Relaxed crystal structures

Ba2CoAs2 (C2/m), relaxed in r2SCAN+rVV10:
{"group": "C2/m", "cell": {"a": 15.018, "b": 6.371, "c": 6.882, "beta": 117.1}, "sites": [["Ba", "4i", 0.1391, 0, 0.8332], ["Ba", "4i", 0.3561, 0, 0.5463], ["Co", "4g", 0, 0.2718, 0], ["As", "4i", 0.1023, 0, 0.2857], ["As", "4i", 0.3976, 0, 0.0993]]}

CsCoTe2 (P-1), relaxed in r2SCAN+rVV10:
{"group": "P-1", "cell": {"a": 6.649, "b": 7.757, "c": 11.589, "alpha": 77.13, "beta": 82.74, "gamma": 79.78}, "sites": [["Cs", "2i", 0.1806, 0.2705, 0.0741], ["Cs", "2i", 0.307, 0.3117, 0.4249], ["Co", "2i", 0.0342, 0.1869, 0.7726], ["Co", "2i", 0.4794, 0.1909, 0.7733], ["Te", "2i", 0.2053, 0.8422, 0.3755], ["Te", "2i", 0.2082, 0.4608, 0.7255], ["Te", "2i", 0.2845, 0.7607, 0.0779], ["Te", "2i", 0.305, 0.9167, 0.823]]}

K2CoAs2 (Cmcm), relaxed in r2SCAN+rVV10:
{"group": "Cmcm", "cell": {"a": 5.759, "b": 16.401, "c": 5.822}, "sites": [["K", "4c", 0, 0.4349, 0.25], ["K", "4c", 0, 0.7059, 0.25], ["Co", "4c", 0, 1.001, 0.25], ["As", "8f", 0, 0.1133, 0.0037]]}

K2NiAs2 (Cmcm), relaxed in r2SCAN+rVV10:
{"group": "Cmcm", "cell": {"a": 5.711, "b": 16.855, "c": 5.593}, "sites": [["K", "4c", 0, 0.4411, 0.25], ["K", "4c", 0, 0.7104, 0.25], ["Ni", "4c", 0, 1.0007, 0.25], ["As", "8f", 0, 0.112, 0.0051]]}

K2CoAs2 (Cmcm), relaxed in r2SCAN+rVV10:
{"group": "Cmcm", "cell": {"a": 10.055, "b": 8.142, "c": 6.119}, "sites": [["K", "8g", 0.3029, 0.0307, 0.25], ["Co", "4c", 0, 0.9867, 0.25], ["As", "8f", 0, 0.2191, 0.0188]]}

Cs2CoAs2 (Amm2), relaxed in r2SCAN+rVV10:
{"group": "Amm2", "cell": {"a": 5.807, "b": 7.121, "c": 15.185}, "sites": [["Cs", "2a", 0, 0, 0], ["Cs", "2a", 0, 0, 0.3732], ["Cs", "2b", 0.5, 0, 0.1831], ["Cs", "2b", 0.5, 0, 0.8037], ["Co", "4c", 0.2254, 0, 0.586], ["As", "4d", 0, 0.1711, 0.6868], ["As", "4e", 0.5, 0.1713, 0.5018]]}

KAgCoTe2 (Cccm), relaxed in r2SCAN+rVV10:
{"group": "Cccm", "cell": {"a": 14.613, "b": 6.262, "c": 6.11}, "sites": [["Co", "4a", 0, 0, 0.25], ["Ag", "4b", 0, 0.5, 0.25], ["K", "4f", 0.25, 0.75, 0], ["Te", "8l", 0.1117, 0.2176, 0]]}

CsAgCoTe2 (Cccm), relaxed in r2SCAN+rVV10:
{"group": "Cccm", "cell": {"a": 15.268, "b": 6.418, "c": 6.27}, "sites": [["Co", "4a", 0, 0, 0.25], ["Ag", "4b", 0, 0.5, 0.25], ["Cs", "4f", 0.25, 0.75, 0], ["Te", "8l", 0.1023, 0.2191, 0]]}

TlCoCl3 (P63/mmc), relaxed in r2SCAN+rVV10:
{"group": "P6_3/mmc", "cell": {"a": 6.823, "c": 5.852}, "sites": [["Co", "2a", 0, 0, 0], ["Tl", "2d", "1/3", "2/3", 0.75], ["Cl", "6h", 0.1636, 0.3272, 0.25]]}
